Relaxed structures: In0.0625Ga0.9375P/Al0.8125Ga0.1875P on Al0.8125Ga0.1875P(001)

Each layer is strained to the substrate's lattice, and an alloy is one quasirandom cell.

Bulk In0.0625Ga0.9375P, strained in its (001) plane (In0.0625Ga0.9375P), relaxed in r2SCAN+rVV10:
{"group": "P-4m2", "cell": {"a": 7.719, "c": 10.936}, "sites": [["Ga", "1b", 0.5, 0.5, 0], ["Ga", "1c", 0.5, 0.5, 0.5], ["Ga", "1d", 0, 0, 0.5], ["Ga", "2g", 0, 0.5, 0.4998], ["Ga", "2g", 0, 0.5, 0.9995], ["Ga", "8l", 0.2521, 0.2523, 0.2524], ["In", "1a", 0, 0, 0], ["P", "4j", 0, 0.2501, 0.3751], ["P", "4j", 0, 0.2619, 0.8671], ["P", "4k", 0.2499, 0.5, 0.1249], ["P", "4k", 0.2518, 0.5, 0.6227]]}

A superlattice of the two layers (19 Al, 27 Ga, 2 In and 48 P atoms), relaxed in r2SCAN:
96
Lattice="7.7188 0 0 0 7.7188 0 0 0 32.7818" pbc="T T T"
In 0 0.001 0.681
Ga 3.861 3.86 0.7
Ga 7.716 3.862 0.691
Ga 3.862 7.716 0.704
P 2.018 0 2.143
P 5.702 0 2.145
P 1.928 3.861 2.062
P 5.791 3.86 2.064
Ga 1.945 1.947 3.451
Ga 5.774 1.947 3.453
Ga 1.945 5.773 3.453
Ga 5.774 5.772 3.454
P 0.001 1.931 4.795
P 3.859 1.943 4.817
P 0 5.789 4.796
P 3.859 5.777 4.818
Ga 0 0.001 6.16
Ga 3.859 0.001 6.162
Ga 0 3.86 6.157
Ga 3.859 3.86 6.159
P 1.93 0 7.525
P 5.788 0.001 7.525
P 1.943 3.86 7.502
P 5.776 3.86 7.501
Ga 1.947 1.946 8.868
Ga 5.772 1.946 8.868
Ga 1.947 5.774 8.868
Ga 5.772 5.774 8.868
P 0 2.019 10.175
P 0 5.7 10.176
P 3.859 1.928 10.258
P 3.859 5.791 10.258
In 0 0 11.635
Ga 3.859 0.001 11.631
Ga 0 3.859 11.617
Ga 3.859 3.86 11.62
P 1.931 3.859 12.986
P 5.788 3.859 12.985
P 2.027 0.001 13.083
P 5.691 0 13.082
Ga 1.951 1.954 14.386
Ga 5.768 1.954 14.383
Ga 1.951 5.765 14.384
Ga 5.768 5.765 14.383
P 7.717 1.934 15.722
P 0 5.786 15.72
P 3.861 1.953 15.765
P 3.86 5.766 15.763
Al 0 3.862 17.086
Ga 3.861 3.861 17.132
Al 0 7.718 17.08
Al 3.86 7.717 17.095
P 1.927 0 18.451
P 5.792 0.001 18.451
P 1.918 3.859 18.466
P 5.801 3.858 18.466
Al 1.927 1.928 19.82
Al 5.791 1.928 19.822
Al 1.927 5.79 19.818
Ga 5.791 5.79 19.82
P 0 1.929 21.183
P 3.859 1.928 21.178
P 0.001 5.79 21.183
P 3.858 5.791 21.178
Al 3.861 0 22.543
Al 7.718 0 22.542
Ga 3.861 3.861 22.541
Al 7.718 3.86 22.541
P 5.791 0 23.903
P 1.928 3.86 23.906
P 5.791 3.859 23.907
P 1.929 7.717 23.902
Al 1.927 1.927 25.266
Al 5.791 1.927 25.266
Al 1.928 5.79 25.266
Al 5.791 5.791 25.266
P 3.86 1.917 26.619
P 7.718 1.927 26.636
P 0 5.79 26.635
P 3.86 5.801 26.619
Al 0.001 3.86 27.996
Ga 3.861 3.86 27.955
Al 0 7.717 28.007
Al 3.86 7.717 28.002
P 1.954 3.858 29.331
P 5.766 3.854 29.33
P 1.933 0 29.372
P 5.785 7.717 29.372
Al 1.953 1.949 30.713
Al 5.765 1.946 30.715
Al 1.952 5.769 30.709
Ga 5.764 5.764 30.712
P -0.001 2.033 32.012
P 0 5.691 32.013
P 3.859 1.928 32.115
P 3.857 5.787 32.113
